Relaxed structures: Fm-3m Pb(111) on P-4m2 HgCdTe2(112) [zincblende (110)]

11 cells of Pb(111) on 2 of HgCdTe2(112), with [2-31] along [11-1]; the film is strained by +4.6% and −1.8% in the plane and −1.4% along its normal. The learned potential PET-MAD placed the film on the substrate, for up to three pairs of terminations. DFT then relaxed up to 6 Å on each side of the interface, with the rest of the substrate held and the rest of the film rigid, and the same atoms of each slab alone.

The interface (Cd20Hg20Pb55Te40), relaxed in r2SCAN+rVV10:
135
Lattice="0 9.2441 0 -13.0359 0 0 0 0 50.4" pbc="T T F"
Te -8.312 2.278 7.737
Te -1.794 2.278 7.737
Te -8.264 6.883 7.692
Te -1.746 6.883 7.692
Cd -6.957 4.57 8.537
Cd -0.439 4.57 8.537
Hg -6.967 9.223 8.51
Hg -0.449 9.223 8.51
Hg -9.629 6.884 10.132
Hg -3.111 6.884 10.132
Cd -9.721 2.249 10.176
Cd -3.203 2.249 10.176
Te -11.333 4.575 10.289
Te -4.815 4.575 10.289
Te -11.357 9.176 10.287
Te -4.839 9.176 10.287
Te -8.147 2.227 12.553
Te -1.629 2.227 12.553
Hg -6.518 4.543 12.558
Hg 0 4.543 12.558
Te -8.147 6.859 12.563
Te -1.629 6.859 12.563
Cd -6.518 9.165 12.558
Cd 0 9.165 12.558
Hg -9.777 2.245 14.869
Hg -3.259 2.245 14.869
Te -11.406 4.561 14.874
Te -4.888 4.561 14.874
Cd -9.777 6.867 14.869
Cd -3.259 6.867 14.869
Te -11.406 9.173 14.864
Te -4.888 9.173 14.864
Te -8.147 2.263 17.185
Te -1.629 2.263 17.185
Cd -6.518 4.569 17.18
Cd 0 4.569 17.18
Te -8.147 6.875 17.175
Te -1.629 6.875 17.175
Hg -6.518 9.191 17.18
Hg 0 9.191 17.18
Cd -9.777 2.272 19.491
Cd -3.259 2.272 19.491
Te -11.406 4.578 19.486
Te -4.888 4.578 19.486
Hg -9.777 6.894 19.491
Hg -3.259 6.894 19.491
Te -11.406 9.21 19.496
Te -4.888 9.21 19.496
Te -8.147 2.28 21.797
Te -1.629 2.28 21.797
Hg -6.518 4.596 21.802
Hg 0 4.596 21.802
Te -8.147 6.912 21.807
Te -1.629 6.912 21.807
Cd -6.518 9.218 21.802
Cd 0 9.218 21.802
Hg -9.777 2.298 24.113
Hg -3.259 2.298 24.113
Te -11.406 4.614 24.118
Te -4.888 4.614 24.118
Cd -9.777 6.92 24.113
Cd -3.259 6.92 24.113
Te -11.406 9.226 24.108
Te -4.888 9.226 24.108
Cd -6.567 4.632 26.348
Te -8.092 2.268 26.396
Te -1.6 2.264 26.445
Cd -0.077 4.656 26.367
Te -8.198 6.885 26.422
Hg -6.516 9.119 26.404
Te -1.717 6.923 26.455
Hg -13.016 9.127 26.464
Cd -10.193 2.174 28.222
Cd -3.614 2.405 28.369
Te -11.169 8.868 28.601
Te -11.536 4.531 28.718
Te -4.944 4.845 28.668
Te -5.002 0.041 28.791
Hg -8.946 6.515 29.197
Hg -2.723 7.12 29.182
Pb -7.031 5.036 31.045
Pb -0.034 3.504 31.301
Pb -12.026 0.199 31.48
Pb -6.054 1.673 31.529
Pb -2.358 0.914 31.559
Pb -1.188 6.747 31.624
Pb -9.457 2.61 31.656
Pb -3.48 4.147 31.688
Pb -10.794 6.04 31.75
Pb -4.971 7.58 31.689
Pb -8.363 8.505 31.666
Pb -2.935 8.098 34.239
Pb -4.078 2.229 34.343
Pb -7.657 3.128 34.344
Pb -11.283 3.888 34.3
Pb -8.806 6.484 34.349
Pb -10.021 0.592 34.369
Pb -0.607 1.413 34.423
Pb -5.292 5.516 34.395
Pb -6.43 9.028 34.392
Pb -1.687 4.755 34.465
Pb -12.287 7.33 34.512
Pb -4.461 0.223 37.196
Pb -8.017 1.063 37.196
Pb -11.572 1.904 37.196
Pb -2.091 2.744 37.196
Pb -5.646 3.585 37.196
Pb -9.202 4.425 37.196
Pb -12.757 5.265 37.196
Pb -3.276 6.106 37.196
Pb -6.831 6.946 37.196
Pb -10.387 7.786 37.196
Pb -0.906 8.627 37.196
Pb -2.444 0.682 40.079
Pb -6 1.523 40.079
Pb -9.555 2.363 40.079
Pb -0.074 3.203 40.079
Pb -3.629 4.044 40.079
Pb -7.185 4.884 40.079
Pb -10.74 5.724 40.079
Pb -1.259 6.565 40.079
Pb -4.814 7.405 40.079
Pb -8.37 8.246 40.079
Pb -11.925 9.086 40.079
Pb -9.918 0.328 42.779
Pb -0.437 1.168 42.779
Pb -3.992 2.008 42.779
Pb -7.548 2.849 42.779
Pb -11.103 3.689 42.779
Pb -1.622 4.529 42.779
Pb -5.177 5.37 42.779
Pb -8.733 6.21 42.779
Pb -12.288 7.051 42.779
Pb -2.807 7.891 42.779
Pb -6.362 8.731 42.779

The strained slab of Fm-3m Pb(111) alone (Pb55), relaxed in r2SCAN+rVV10:
55
Lattice="0 9.2441 0 -13.0359 0 0 0 0 25.6" pbc="T T F"
Pb -11.979 0.085 7.293
Pb -2.498 0.926 7.293
Pb -6.053 1.766 7.293
Pb -9.612 2.607 7.292
Pb -0.128 3.447 7.292
Pb -3.686 4.289 7.292
Pb -7.241 5.127 7.293
Pb -10.795 5.968 7.293
Pb -1.313 6.808 7.293
Pb -4.869 7.649 7.294
Pb -8.425 8.489 7.294
Pb -1.754 4.747 9.949
Pb -10.049 0.546 9.951
Pb -0.568 1.387 9.951
Pb -4.124 2.228 9.951
Pb -7.681 3.067 9.95
Pb -11.235 3.909 9.951
Pb -5.309 5.588 9.951
Pb -8.864 6.428 9.951
Pb -12.419 7.269 9.951
Pb -2.937 8.109 9.951
Pb -6.494 8.95 9.951
Pb -4.419 0.159 12.792
Pb -7.974 0.999 12.792
Pb -11.529 1.84 12.792
Pb -2.048 2.68 12.792
Pb -5.604 3.52 12.792
Pb -9.159 4.361 12.792
Pb -12.714 5.201 12.792
Pb -3.233 6.042 12.792
Pb -6.789 6.882 12.792
Pb -10.344 7.722 12.792
Pb -0.863 8.563 12.792
Pb -2.401 0.618 15.675
Pb -5.957 1.458 15.675
Pb -9.512 2.299 15.675
Pb -0.031 3.139 15.675
Pb -3.587 3.979 15.675
Pb -7.142 4.82 15.675
Pb -10.697 5.66 15.675
Pb -1.216 6.501 15.675
Pb -4.772 7.341 15.675
Pb -8.327 8.181 15.675
Pb -11.882 9.022 15.675
Pb -9.875 0.263 18.375
Pb -0.394 1.104 18.375
Pb -3.95 1.944 18.375
Pb -7.505 2.784 18.375
Pb -11.06 3.625 18.375
Pb -1.579 4.465 18.375
Pb -5.135 5.306 18.375
Pb -8.69 6.146 18.375
Pb -12.245 6.986 18.375
Pb -2.764 7.827 18.375
Pb -6.32 8.667 18.375
